Relaxed structures from a DFT study of an O vacancy near the interface of Si4O5N2 on Si(001)

They can include metastable forms and reference structures, such as a clean host or a free molecule. Learned potentials proposed many of the starting structures, and made any amorphous part.

A periodic cell (H6N22O53Si154, charge +2), relaxed in r2SCAN:
235
Lattice="11.5491 0 0 0 11.5491 0 -0.5436 -0.5228 28.8671" pbc="T T T"
O 10.917 7.271 0.202
O 3.21 11.331 0.245
O 0.304 11.383 0.196
Si 10.22 0.003 0.542
Si 9.275 3.863 0.62
O 5.168 6.021 0.575
Si 4.573 7.525 0.618
Si 4.851 11.251 0.584
Si 2.218 3.555 0.671
Si 5.227 3.301 0.852
Si 9.451 7.487 1.029
Si 2.272 7.571 0.981
Si 1.759 11.363 1.063
O 5.575 8.102 1.76
Si 9.537 1.849 1.907
Si 9.504 9.638 1.943
Si 5.469 5.258 2.048
Si 1.776 5.523 2.014
Si 5.458 1.441 2.109
Si 1.802 1.818 2.22
Si 9.33 5.553 2.249
Si 5.488 9.679 2.247
Si 1.76 9.426 2.314
Si 7.537 1.725 3.29
Si 7.357 5.627 3.448
Si 11.381 5.572 3.42
Si 7.567 9.675 3.376
Si 11.351 1.885 3.454
Si 3.631 5.565 3.498
Si 11.303 9.477 3.489
Si 3.671 1.715 3.612
Si 3.636 9.565 3.689
Si 7.466 3.66 4.747
Si 7.469 7.637 4.709
Si 7.56 -0.066 4.83
Si 11.328 7.518 4.796
Si 11.352 11.453 4.787
Si 3.679 3.683 4.9
Si 11.367 3.733 4.878
Si 3.669 7.524 4.854
Si 3.622 11.435 5.028
Si 9.387 7.543 6.131
Si 9.464 -0.107 6.193
Si 1.738 3.694 6.24
Si 5.615 3.674 6.217
Si 9.395 3.705 6.166
Si 1.712 7.544 6.174
Si 5.608 7.57 6.178
Si 5.631 11.42 6.217
Si 1.659 11.434 6.25
Si 5.627 5.635 7.544
Si 9.403 5.637 7.536
Si 1.699 9.476 7.534
Si 9.435 9.48 7.512
Si 1.714 1.783 7.606
Si 5.608 1.764 7.588
Si 9.444 1.793 7.568
Si 1.735 5.64 7.574
Si 5.599 9.483 7.555
Si 3.668 1.752 8.918
Si 7.524 1.756 8.936
Si 3.686 5.64 8.915
Si 7.518 5.633 8.941
Si 11.344 5.632 8.921
Si 3.636 9.494 8.874
Si 7.527 9.487 8.906
Si 11.349 9.483 8.905
Si 11.357 1.777 8.954
Si -0.177 -0.163 10.31
Si 3.655 -0.168 10.282
Si 7.52 -0.163 10.315
Si -0.179 3.694 10.289
Si 3.681 3.678 10.253
Si 7.516 3.68 10.267
Si -0.176 7.583 10.273
Si 3.658 7.596 10.258
Si 7.527 7.58 10.277
Si 9.433 3.639 11.612
Si 1.771 3.654 11.629
Si 5.596 3.681 11.622
Si 9.46 7.597 11.627
Si 5.584 7.654 11.611
Si 1.763 -0.175 11.684
Si 5.564 -0.166 11.658
Si 9.453 -0.162 11.679
Si 1.747 7.555 11.657
Si 9.482 5.605 12.844
Si 5.542 5.686 12.846
Si 5.57 1.752 13.009
Si 1.761 5.578 12.959
Si 1.755 1.751 13.054
Si 9.445 1.753 13.052
Si 1.812 9.46 13.078
Si 5.62 9.518 13.108
Si 9.455 9.486 13.071
Si 7.518 5.755 14.048
Si -0.205 5.428 14.245
Si 3.701 5.658 14.307
Si -0.175 1.703 14.429
Si 7.484 1.715 14.381
Si 3.687 1.799 14.431
Si -0.143 9.412 14.394
Si 3.723 9.449 14.528
Si 7.563 9.61 14.51
Si 7.337 3.841 15.303
Si -0.102 7.356 15.522
Si 7.527 7.535 15.59
Si 3.631 3.788 15.743
Si -0.163 -0.241 15.8
Si 3.769 -0.11 15.82
Si -0.252 3.598 15.83
Si 3.74 7.459 15.87
Si 7.637 -0.031 16.053
Si 9.501 7.076 16.741
Si 9.085 3.846 16.755
Si 5.633 4.419 16.82
Si 1.702 6.839 16.927
Si 5.778 6.775 16.944
Si 1.776 0.164 17.012
Si 1.722 4.341 17.048
H 1.754 1.661 17.065
Si 5.613 -0.077 17.327
N 9.31 5.423 17.407
Si 9.702 -0.03 17.455
O 8.335 2.769 17.829
O 5.367 10.069 18.226
O 1.402 7.74 18.283
O 6.044 3.92 18.377
N 9.807 7.638 18.387
O 10.259 1.136 18.527
N 5.717 1.292 18.486
O 6.262 6.959 18.52
O 9.512 10.256 18.469
Si 6.934 2.588 18.643
O 2.003 3.69 18.552
Si 9.743 6.017 18.918
Si 1.878 -0.094 19.338
Si 9.4 8.935 19.381
O 11.157 5.435 19.468
O 3.425 8.62 19.639
Si 4.442 9.892 19.572
N 3.587 -0.145 19.652
Si 1.814 8.313 19.719
Si 4.588 1.266 19.818
Si 7.148 7.077 19.859
Si 10.901 1.317 20.01
N 1.076 1.452 19.957
Si 1.972 2.986 20.006
N 7.812 8.674 19.977
N 1.19 9.949 20.03
N 8.525 5.961 20.108
O 7.448 2.335 20.172
N 3.522 2.475 20.573
O 7.601 -0.295 20.806
Si 0.481 5.603 20.821
O 1.315 7.056 20.756
O 10.36 9.005 20.756
O 5.443 9.691 20.833
O 10.604 -0.003 20.894
O 10.211 2.517 20.92
O 1.381 4.227 20.986
H 6.215 6.836 20.963
Si 7.049 9.75 21.041
Si -0.114 10.182 21.109
Si 7.088 1.171 21.267
N 5.413 1.144 21.403
Si 9.001 5.647 21.692
H 2.971 0.459 22.121
Si 3.9 1.594 22.079
N 10.749 5.488 22.062
Si 9.209 2.752 22.166
O 8.474 4.184 22.192
O 8.113 1.617 22.489
O 8.233 6.73 22.608
O 7.398 9.304 22.581
O 0.531 10.36 22.613
O 5.74 7.438 23.344
Si 7.316 7.865 23.302
O 3.87 2.107 23.632
O 10.194 2.943 23.599
Si 10.864 4.846 23.644
H 1.594 4.457 23.75
Si 0.896 10.991 24.051
O 3.267 8.102 24.185
H 7.057 4.547 24.258
O 2.342 0.061 24.419
O -0.162 0.643 24.394
N 0.837 4.765 24.351
O 9.768 5.571 24.549
Si 4.751 7.533 24.617
Si 3.494 1.131 24.911
Si 10.398 1.81 24.912
N 7.934 7.848 24.911
N 0.79 9.493 25.013
N 7.148 5.037 25.139
O 4.622 6.059 25.322
Si 8.428 6.159 25.319
Si 2.163 8.421 25.336
O 4.792 0.284 25.377
O 9.059 1.097 25.474
O 1.593 6.98 25.757
N 5.376 8.647 25.767
O 9.815 10.184 25.768
Si 1.296 5.404 25.909
Si 10.992 9.181 25.901
O 10.944 2.771 26.049
Si 7.056 8.899 26.018
N 7.201 10.638 26.011
O 2.996 2.064 26.127
Si 5.757 5.195 26.154
Si 8.723 -0.25 26.345
O 2.544 4.595 26.512
O 2.864 9.206 26.545
Si 5.794 -0.059 26.625
N 5.127 3.725 26.791
O 10.931 7.942 26.823
N 8.89 6.235 26.942
N -0.025 5.234 26.983
Si 3.436 3.351 27.061
Si 4.384 9.063 27.11
O 6.382 1.307 27.263
Si -0.396 3.606 27.43
O 6.32 6.098 27.388
Si 10.464 6.476 27.486
O 7.462 8.456 27.529
N 4.966 10.526 27.809
O 9.051 -0.147 27.917
Si 6.085 2.779 27.932
Si 7.632 6.871 27.956
O 4.333 7.841 28.139
O 0.775 2.824 28.176
O 7.5 3.402 28.395
O 9.94 3.647 28.442
H 1.257 7.231 28.453
N 3.221 2.998 28.749

A periodic cell (H6N22O53Si154, charge +2), relaxed in r2SCAN:
235
Lattice="11.5491 0 0 0 11.5491 0 -0.5436 -0.5228 28.8671" pbc="T T T"
O 10.901 7.277 0.14
O 0.411 11.316 0.323
O 3.311 11.297 0.355
Si 10.311 11.364 0.443
Si 2.192 3.52 0.637
Si 9.287 3.809 0.551
O 5.128 6.008 0.59
Si 4.555 7.522 0.642
Si 4.959 11.242 0.608
Si 5.189 3.259 0.798
Si 9.465 7.41 0.988
Si 2.257 7.564 1.019
Si 1.853 11.325 1.133
Si 9.556 1.747 1.786
O 5.559 8.062 1.814
Si 5.467 5.217 2.023
Si 1.788 5.496 2.029
Si 9.547 9.545 1.953
Si 5.493 1.448 2.139
Si 9.382 5.483 2.224
Si 1.836 1.809 2.253
Si 5.542 9.641 2.29
Si 1.817 9.387 2.403
Si 7.592 1.699 3.256
Si 11.341 1.835 3.398
Si 11.4 5.529 3.425
Si 7.391 5.583 3.405
Si 7.622 9.636 3.393
Si 3.647 5.529 3.498
Si 11.327 9.447 3.512
Si 3.704 1.703 3.629
Si 3.691 9.544 3.744
Si 7.499 3.635 4.732
Si 7.502 7.59 4.702
Si 7.587 -0.082 4.823
Si 11.36 7.479 4.811
Si 11.361 11.43 4.795
Si 3.7 3.667 4.925
Si 11.373 3.68 4.864
Si 3.705 7.483 4.878
Si 3.651 11.422 5.063
Si 9.409 7.526 6.132
Si 9.474 -0.111 6.202
Si 1.745 3.669 6.235
Si 5.649 3.66 6.215
Si 9.413 3.691 6.164
Si 1.738 7.527 6.182
Si 5.647 7.546 6.183
Si 5.667 11.42 6.229
Si 1.669 11.428 6.256
Si 9.426 5.623 7.538
Si 1.721 9.465 7.54
Si 9.45 9.47 7.511
Si 1.73 1.774 7.62
Si 5.63 1.763 7.601
Si 9.458 1.791 7.577
Si 1.748 5.618 7.575
Si 5.649 5.618 7.552
Si 5.624 9.473 7.555
Si 3.684 1.755 8.928
Si 7.541 1.762 8.948
Si 3.701 5.636 8.913
Si 7.539 5.636 8.944
Si 11.358 5.638 8.923
Si 3.66 9.497 8.877
Si 7.544 9.491 8.912
Si 11.361 9.489 8.903
Si 11.367 1.782 8.961
Si -0.163 -0.157 10.31
Si 3.67 -0.163 10.291
Si 7.533 -0.154 10.32
Si -0.164 3.704 10.29
Si 3.687 3.686 10.26
Si 7.527 3.692 10.272
Si -0.162 7.59 10.271
Si 3.668 7.596 10.255
Si 7.538 7.584 10.279
Si 1.776 3.676 11.641
Si 5.603 3.703 11.627
Si 9.445 3.66 11.613
Si 9.47 7.622 11.628
Si 5.592 7.672 11.616
Si 1.769 -0.158 11.694
Si 5.577 -0.147 11.67
Si 9.465 -0.142 11.679
Si 1.756 7.576 11.659
Si 9.492 5.629 12.838
Si 5.538 5.708 12.851
Si 5.572 1.783 13.016
Si 9.457 1.776 13.047
Si 1.766 5.607 12.965
Si 1.757 1.773 13.06
Si 1.817 9.477 13.086
Si 5.625 9.538 13.114
Si 9.459 9.511 13.073
Si 7.526 5.796 14.047
Si -0.205 5.46 14.259
Si 3.7 5.699 14.327
Si -0.177 1.73 14.448
Si 3.682 1.839 14.445
Si 7.496 1.754 14.385
Si -0.146 9.44 14.407
Si 3.725 9.486 14.54
Si 7.567 9.649 14.523
Si 7.342 3.886 15.295
Si -0.114 7.385 15.535
Si 7.54 7.57 15.589
Si -0.17 -0.215 15.811
Si 3.746 -0.07 15.825
Si -0.244 3.638 15.84
Si 3.623 3.832 15.761
Si 3.749 7.504 15.887
Si 7.629 0.021 16.056
Si 9.082 3.886 16.775
Si 5.639 4.479 16.816
Si 9.495 7.1 16.794
Si 1.693 6.915 16.946
Si 1.756 0.222 17.032
H 1.729 1.722 17.007
Si 5.8 6.833 16.971
Si 1.717 4.407 17.094
Si 5.589 0.008 17.331
N 9.315 5.448 17.441
Si 9.691 -0.006 17.484
O 8.312 2.784 17.785
O 1.372 7.884 18.235
O 5.386 10.159 18.22
N 5.654 1.395 18.44
O 6.065 3.997 18.357
N 9.757 7.671 18.418
O 10.261 1.155 18.52
O 6.324 7.002 18.516
O 9.45 10.272 18.459
Si 6.913 2.635 18.627
O 1.989 3.765 18.581
Si 9.71 6.049 18.984
Si 1.855 0.005 19.371
Si 9.37 8.975 19.427
O 11.142 5.516 19.519
O 3.431 8.721 19.541
N 3.571 -0.05 19.611
Si 4.441 9.993 19.561
Si 1.826 8.431 19.687
Si 4.544 1.376 19.814
Si 7.147 7.093 19.92
Si 10.875 1.365 20.035
N 1.05 1.54 19.958
N 7.793 8.705 20.044
N 1.194 10.044 20.038
O 7.416 2.351 20.125
Si 1.92 3.1 20.07
N 8.504 5.966 20.165
N 3.479 2.567 20.605
O 1.397 7.174 20.695
O 10.376 9.058 20.746
O 5.41 9.758 20.83
O 7.57 -0.263 20.864
O 10.605 0.03 20.895
O 10.148 2.54 20.885
Si 0.464 5.797 20.873
H 6.132 6.861 20.946
O 1.32 4.363 21.01
Si 7.012 9.784 21.107
Si -0.103 10.229 21.155
Si 7.055 1.231 21.268
N 5.372 1.204 21.361
Si 9.067 5.723 21.778
H 2.899 0.525 22.08
Si 3.872 1.623 22.096
N 10.783 6.071 22.092
Si 9.293 2.706 22.279
O 8.742 4.219 22.274
O 7.998 1.734 22.479
O 8.094 6.743 22.572
O 7.288 9.296 22.642
O 0.519 10.358 22.649
Si 7.2 7.834 23.338
O 5.624 7.415 23.37
O 10.234 2.388 23.547
O 3.925 2.01 23.679
H 1.166 4.874 23.715
Si 10.969 6.43 23.811
Si 1.007 10.809 24.153
H 7.056 4.389 24.298
N 0.854 5.607 24.341
O 3.204 8.017 24.346
O 2.522 -0.16 24.377
O 9.66 5.673 24.463
O 0.088 0.483 24.662
Si 4.689 7.468 24.69
Si 3.571 0.97 24.921
Si 10.508 1.598 24.926
N 7.801 7.734 24.945
N 0.84 9.331 25.013
N 7.113 4.915 25.16
Si 10.863 8.55 25.172
Si 8.356 6.081 25.327
O 9.787 9.786 25.319
O 4.928 0.229 25.415
O 4.598 5.975 25.359
O 9.225 0.823 25.545
Si 2.175 8.435 25.546
N 5.341 8.584 25.832
O 10.982 2.719 25.983
Si 1.35 5.539 25.99
N 7.28 10.499 26.03
Si 7.019 8.792 26.066
O 3.022 1.87 26.156
Si 5.727 5.099 26.151
Si 8.938 10.902 26.162
O 1.865 7.039 26.324
O 2.451 4.404 26.364
Si 5.951 -0.112 26.641
O 10.868 7.812 26.632
O 2.911 9.394 26.62
N 5.086 3.623 26.774
Si 3.39 3.234 26.983
N 0.001 5.199 27.025
N 8.833 6.103 26.959
Si 4.399 9.099 27.153
O 6.509 1.261 27.304
Si -0.402 3.561 27.339
O 6.26 5.984 27.421
Si 10.435 6.451 27.403
O 7.407 8.333 27.585
O 9.301 10.897 27.762
Si 6.076 2.716 27.903
N 5.082 10.523 27.87
Si 7.591 6.745 27.956
O 0.701 2.768 28.211
O 4.31 7.901 28.224
O 9.88 3.553 28.317
O 7.411 3.425 28.483
H 1.17 7.312 28.548
N 3.181 2.957 28.72

A periodic cell (H6N22O53Si154, charge +1, net moment 1 μB), relaxed in r2SCAN:
235
Lattice="11.5491 0 0 0 11.5491 0 -0.5436 -0.5228 28.8671" pbc="T T T"
O 10.949 7.249 0.327
O 3.517 11.258 0.278
Si 2.258 3.499 0.603
Si 9.308 3.885 0.616
O 5.262 6.009 0.593
Si 1.914 11.152 0.584
Si 5.134 11.238 0.643
Si 4.661 7.511 0.657
Si 8.972 0.009 0.788
Si 5.293 3.284 0.84
Si 2.349 7.476 1
Si 9.458 7.474 1.085
Si 1.703 1.618 1.921
O 5.62 8.055 1.855
Si 9.337 1.923 2.026
Si 1.816 5.439 2.011
Si 5.509 5.228 2.064
Si 1.747 9.414 2.149
Si 9.41 9.59 2.066
Si 5.486 1.459 2.157
Si 9.348 5.537 2.28
Si 5.567 9.642 2.318
Si 11.334 1.805 3.329
Si 7.449 1.81 3.45
Si 11.414 5.545 3.41
Si 11.337 9.476 3.435
Si 3.544 1.643 3.467
Si 3.647 5.526 3.495
Si 7.373 5.607 3.488
Si 7.554 9.62 3.536
Si 3.595 9.57 3.605
Si 3.625 3.606 4.835
Si 11.372 3.661 4.806
Si 3.647 7.525 4.806
Si 11.351 7.512 4.763
Si 7.461 7.59 4.792
Si 11.345 11.436 4.752
Si 7.538 -0.053 4.893
Si 7.42 3.699 4.861
Si 3.588 11.424 4.969
Si 9.418 7.528 6.136
Si 1.714 3.667 6.212
Si 5.527 3.658 6.235
Si 9.417 3.683 6.161
Si 1.713 7.536 6.161
Si 5.559 7.555 6.187
Si 1.647 11.427 6.226
Si 5.58 11.419 6.216
Si 9.472 11.436 6.197
Si 9.426 5.619 7.532
Si 1.689 9.472 7.52
Si 9.438 9.472 7.511
Si 1.705 1.77 7.597
Si 5.575 1.752 7.601
Si 9.45 1.784 7.576
Si 1.721 5.622 7.553
Si 5.559 5.623 7.553
Si 5.568 9.48 7.552
Si 3.644 1.749 8.933
Si 7.513 1.749 8.926
Si 3.646 5.636 8.934
Si 7.5 5.62 8.904
Si 11.347 5.627 8.926
Si 3.614 9.494 8.879
Si 7.513 9.486 8.89
Si 11.349 9.482 8.904
Si 11.358 1.774 8.961
Si -0.18 -0.166 10.314
Si 3.639 -0.171 10.293
Si 7.511 -0.166 10.309
Si -0.178 3.693 10.295
Si 3.661 3.675 10.268
Si 7.505 3.68 10.254
Si -0.179 7.584 10.271
Si 3.631 7.6 10.266
Si 7.512 7.572 10.254
Si 9.424 3.645 11.604
Si 1.76 3.658 11.648
Si 5.589 3.685 11.622
Si 9.447 7.602 11.612
Si 5.573 7.657 11.599
Si 1.752 -0.172 11.699
Si 5.557 -0.162 11.658
Si 9.445 -0.158 11.675
Si 1.731 7.565 11.671
Si 9.475 5.614 12.835
Si 5.537 5.696 12.844
Si 5.565 1.757 13.014
Si 9.44 1.761 13.048
Si 1.753 5.59 12.97
Si 1.746 1.755 13.067
Si 1.798 9.467 13.094
Si 5.615 9.521 13.106
Si 9.444 9.49 13.066
Si 7.516 5.776 14.044
Si -0.217 5.444 14.247
Si 3.698 5.676 14.311
Si -0.184 1.714 14.439
Si 7.485 1.724 14.382
Si 3.679 1.811 14.44
Si -0.16 9.427 14.405
Si 3.719 9.461 14.531
Si 7.56 9.623 14.512
Si 7.337 3.859 15.289
Si -0.114 7.368 15.529
Si 7.536 7.551 15.597
Si 3.627 3.808 15.747
Si -0.173 -0.225 15.818
Si 3.755 -0.101 15.826
Si -0.255 3.618 15.832
Si 3.747 7.477 15.878
Si 7.646 -0.018 16.059
Si 9.081 3.86 16.745
Si 5.635 4.447 16.806
Si 9.502 7.089 16.77
Si 1.699 6.884 16.93
Si 1.766 0.16 17.037
Si 5.792 6.799 16.959
H 1.748 1.658 17.08
Si 1.718 4.369 17.056
Si 5.614 -0.047 17.309
N 9.295 5.431 17.418
Si 9.71 -0.029 17.497
O 8.332 2.763 17.793
O 1.394 7.846 18.248
O 5.401 10.103 18.213
N 5.698 1.332 18.444
O 6.057 3.954 18.355
N 9.816 7.631 18.42
O 1.997 3.701 18.549
O 6.299 6.973 18.528
O 9.547 10.236 18.484
O 10.254 1.116 18.585
Si 6.928 2.608 18.614
Si 9.735 6.006 18.935
Si 1.878 -0.072 19.375
O 11.168 5.43 19.447
Si 9.444 8.935 19.427
N 3.597 -0.118 19.623
O 3.458 8.656 19.581
Si 4.471 9.931 19.555
Si 1.85 8.375 19.695
Si 4.584 1.301 19.794
Si 7.17 7.085 19.884
N 1.08 1.472 19.973
Si 1.973 3.006 20.012
N 7.848 8.677 20.007
Si 10.903 1.311 20.073
O 7.425 2.367 20.134
N 8.533 5.941 20.139
N 1.23 9.978 20.11
N 3.528 2.505 20.566
O 1.403 7.08 20.687
O 7.612 -0.267 20.769
Si 0.539 5.666 20.753
O 10.412 9.011 20.793
O 5.467 9.707 20.814
O 10.188 2.504 20.937
O 10.665 -0.005 20.983
O 1.395 4.276 20.97
H 6.219 6.847 20.972
Si 7.074 9.779 21.044
Si 7.081 1.203 21.232
Si -0.061 10.178 21.235
N 5.407 1.14 21.354
Si 9.037 5.67 21.729
N 10.841 5.762 22.024
H 2.945 0.496 22.098
Si 3.915 1.593 22.071
Si 9.274 2.683 22.282
O 8.682 4.199 22.299
O 8.027 1.665 22.47
O 8.237 6.754 22.612
O 7.423 9.342 22.581
O 0.546 10.3 22.759
Si 7.35 7.911 23.326
O 5.77 7.501 23.376
O 3.975 2.059 23.633
O 10.188 2.538 23.611
Si -0.42 5.555 23.645
H 1.798 4.966 23.768
Si 0.97 10.902 24.235
H 7.264 4.585 24.314
O 3.318 8.147 24.315
O 2.464 0.014 24.399
N 1.021 5.224 24.367
O 9.9 5.848 24.559
O -0.018 0.565 24.664
Si 4.817 7.582 24.683
Si 3.597 1.073 24.913
N 7.994 7.912 24.918
Si 10.477 1.741 25.001
N 7.3 5.102 25.183
O 4.731 6.083 25.346
N 0.906 9.541 25.299
O 4.911 0.255 25.405
Si 8.53 6.292 25.378
Si 2.272 8.525 25.524
O 9.192 1.086 25.725
N 5.494 8.673 25.822
O 10.996 2.909 25.981
Si 7.173 8.949 26.049
N 7.364 10.661 26.041
O 3.119 2.033 26.122
Si 1.425 5.545 26.067
O 1.877 7.074 26.115
Si 5.873 5.224 26.165
O 10.061 10.21 26.211
Si 8.884 -0.284 26.541
O 2.606 4.557 26.494
Si 5.957 -0.038 26.63
O 3.061 9.33 26.671
Si -0.096 9.577 26.728
N 5.21 3.757 26.79
Si 3.521 3.333 27.041
N 0.047 5.311 27.048
N 9.018 6.347 26.987
O -0.387 8.039 27.087
O 6.489 1.358 27.249
Si 4.565 9.102 27.195
Si -0.352 3.659 27.398
O 6.422 6.121 27.41
Si 10.59 6.615 27.583
O 7.541 8.493 27.572
Si 6.166 2.812 27.92
N 5.22 10.543 27.871
Si 7.719 6.91 27.983
O 0.531 10.371 28.027
O 0.869 2.877 28.073
O 8.963 -0.105 28.153
O 4.484 7.883 28.234
O 7.559 3.489 28.376
O 10.032 3.573 28.486
H 1.357 7.098 28.473
N 3.292 2.977 28.735

A periodic cell (H6N22O53Si154, charge +1, net moment 1 μB), relaxed in r2SCAN:
235
Lattice="11.5491 0 0 0 11.5491 0 -0.5436 -0.5228 28.8671" pbc="T T T"
O 10.924 7.292 0.182
O 3.235 11.344 0.271
O 0.325 11.417 0.252
Si 10.236 11.535 0.501
Si 9.274 3.867 0.616
O 5.164 6.028 0.582
Si 4.573 7.535 0.623
Si 4.875 11.257 0.585
Si 2.212 3.565 0.669
Si 5.222 3.302 0.851
Si 9.47 7.488 1.008
Si 2.271 7.583 0.974
Si 1.779 11.374 1.078
O 5.562 8.098 1.787
Si 9.533 1.837 1.876
Si 9.519 9.636 1.929
Si 5.47 5.261 2.047
Si 1.782 5.537 2.013
Si 5.466 1.447 2.118
Si 1.813 1.831 2.228
Si 9.344 5.561 2.241
Si 1.774 9.431 2.319
Si 5.499 9.683 2.252
Si 7.548 1.729 3.284
Si 11.346 1.883 3.436
Si 7.368 5.632 3.439
Si 11.387 5.577 3.419
Si 7.583 9.677 3.368
Si 3.635 5.574 3.499
Si 11.31 9.479 3.484
Si 3.68 1.727 3.618
Si 3.646 9.574 3.695
Si 7.475 3.665 4.742
Si 7.476 7.64 4.705
Si 7.566 -0.063 4.823
Si 11.335 7.523 4.794
Si 11.354 11.456 4.78
Si 3.685 3.693 4.904
Si 11.369 3.73 4.867
Si 3.676 7.532 4.856
Si 3.625 11.444 5.032
Si 9.393 7.547 6.129
Si 1.659 -0.11 6.248
Si 9.468 -0.104 6.189
Si 1.739 3.696 6.236
Si 5.624 3.681 6.216
Si 9.4 3.709 6.163
Si 1.717 7.548 6.174
Si 5.617 7.574 6.177
Si 5.638 11.426 6.215
Si 5.634 5.639 7.545
Si 9.408 5.641 7.535
Si 1.701 9.481 7.534
Si 9.438 9.484 7.51
Si 1.717 1.787 7.606
Si 5.614 1.769 7.587
Si 9.447 1.797 7.566
Si 1.737 5.642 7.572
Si 5.604 9.488 7.554
Si 3.672 1.756 8.917
Si 7.528 1.76 8.937
Si 3.689 5.642 8.912
Si 7.523 5.636 8.942
Si 11.347 5.636 8.921
Si 3.639 9.498 8.873
Si 7.531 9.491 8.907
Si 11.352 9.486 8.905
Si 11.359 1.781 8.954
Si -0.176 -0.16 10.311
Si 3.657 -0.165 10.282
Si 7.523 -0.159 10.317
Si -0.177 3.698 10.29
Si 3.683 3.682 10.253
Si 7.519 3.684 10.268
Si -0.174 7.586 10.274
Si 3.659 7.599 10.257
Si 7.53 7.584 10.279
Si 9.435 3.642 11.615
Si 1.773 3.657 11.63
Si 5.597 3.684 11.623
Si 9.462 7.601 11.629
Si 5.585 7.657 11.611
Si 1.764 -0.172 11.686
Si 5.566 -0.163 11.66
Si 9.455 -0.158 11.681
Si 1.749 7.557 11.657
Si 9.484 5.608 12.847
Si 5.542 5.69 12.848
Si 5.57 1.756 13.012
Si 1.761 5.581 12.962
Si 1.755 1.754 13.056
Si 9.446 1.756 13.055
Si 1.812 9.461 13.08
Si 5.62 9.52 13.11
Si 9.455 9.488 13.075
Si 7.519 5.759 14.05
Si -0.205 5.43 14.251
Si 3.701 5.662 14.311
Si -0.175 1.705 14.434
Si 7.483 1.718 14.384
Si 3.686 1.801 14.435
Si -0.142 9.412 14.398
Si 3.722 9.451 14.532
Si 7.563 9.613 14.514
Si 7.337 3.845 15.305
Si -0.104 7.357 15.53
Si 7.529 7.537 15.593
Si 3.629 3.791 15.747
Si -0.164 -0.241 15.804
Si 3.762 -0.109 15.823
Si -0.253 3.6 15.837
Si 3.739 7.461 15.877
Si 7.632 -0.028 16.057
Si 9.082 3.849 16.761
Si 5.632 4.42 16.822
Si 9.499 7.078 16.754
Si 1.699 6.842 16.937
Si 5.78 6.777 16.949
Si 1.772 0.162 17.022
H 1.749 1.659 17.063
Si 1.721 4.341 17.059
Si 5.604 -0.076 17.333
N 9.307 5.425 17.415
Si 9.699 -0.03 17.457
O 8.326 2.767 17.823
O 5.357 10.068 18.224
O 1.395 7.748 18.285
O 6.042 3.918 18.377
N 9.801 7.64 18.396
O 10.259 1.143 18.514
N 5.705 1.294 18.485
O 6.27 6.957 18.519
O 9.502 10.252 18.462
Si 6.927 2.582 18.644
O 2.005 3.684 18.556
Si 9.738 6.018 18.931
Si 1.871 -0.096 19.351
Si 9.398 8.939 19.393
O 11.154 5.436 19.471
O 3.415 8.621 19.634
Si 4.435 9.892 19.575
N 3.582 -0.145 19.651
Si 1.803 8.318 19.728
Si 4.582 1.267 19.828
Si 7.147 7.075 19.869
Si 10.893 1.318 20.008
N 1.07 1.451 19.956
Si 1.968 2.984 20.017
N 7.808 8.674 19.982
N 1.181 9.951 20.035
N 8.521 5.959 20.117
O 7.446 2.321 20.164
N 3.518 2.474 20.582
O 7.593 -0.305 20.816
Si 0.469 5.605 20.833
O 1.308 7.055 20.754
O 10.361 9.01 20.758
O 5.437 9.687 20.83
O 10.579 -0.009 20.862
O 10.207 2.517 20.914
O 1.376 4.229 20.985
H 6.2 6.835 20.959
Si 7.042 9.741 21.057
Si -0.118 10.194 21.13
Si 7.091 1.166 21.274
N 5.413 1.146 21.404
Si 8.99 5.64 21.708
H 2.972 0.454 22.123
Si 3.9 1.588 22.096
N 10.74 5.485 22.068
Si 9.224 2.747 22.183
O 8.469 4.168 22.185
O 8.119 1.612 22.486
O 8.194 6.716 22.603
O 7.377 9.284 22.589
O 0.528 10.421 22.605
O 5.7 7.435 23.347
Si 7.28 7.844 23.317
O 3.884 2.096 23.645
O 10.21 2.934 23.596
H 1.599 4.519 23.749
Si 10.862 4.848 23.658
Si 0.908 10.952 24.101
O 3.252 8.119 24.219
H 7.057 4.494 24.293
O 2.375 0.037 24.418
O -0.099 0.67 24.406
N 0.837 4.803 24.356
O 9.722 5.52 24.539
Si 4.723 7.542 24.637
Si 3.504 1.107 24.925
Si 10.428 1.792 24.925
N 7.879 7.811 24.923
N 0.79 9.477 24.992
N 7.133 5.014 25.157
O 4.613 6.061 25.339
Si 8.412 6.14 25.331
O 4.824 0.293 25.39
Si 2.126 8.467 25.365
Si 10.78 8.837 25.407
O 9.092 1.069 25.469
O 9.828 10.127 25.641
O 1.643 6.988 25.808
N 5.368 8.652 25.78
Si 1.299 5.43 25.927
O 10.941 2.796 26.045
Si 7.048 8.894 26.028
N 7.222 10.625 26.011
O 3.001 2.045 26.138
Si 5.744 5.193 26.163
Si 8.807 -0.344 26.277
O 2.531 4.577 26.515
Si 5.836 -0.059 26.631
O 2.866 9.236 26.572
N 5.116 3.721 26.8
O 10.932 7.985 26.79
N 8.89 6.227 26.944
N -0.03 5.258 26.986
Si 3.427 3.34 27.06
Si 4.379 9.08 27.115
O 6.399 1.311 27.284
Si -0.405 3.637 27.422
O 6.314 6.087 27.401
Si 10.481 6.56 27.442
O 7.448 8.446 27.541
N 4.989 10.536 27.82
O 9.099 -0.215 27.87
Si 6.082 2.781 27.934
Si 7.635 6.861 27.949
O 0.764 2.852 28.183
O 4.348 7.867 28.164
O 7.48 3.427 28.42
O 9.93 3.637 28.436
H 1.252 7.255 28.454
N 3.215 2.995 28.756
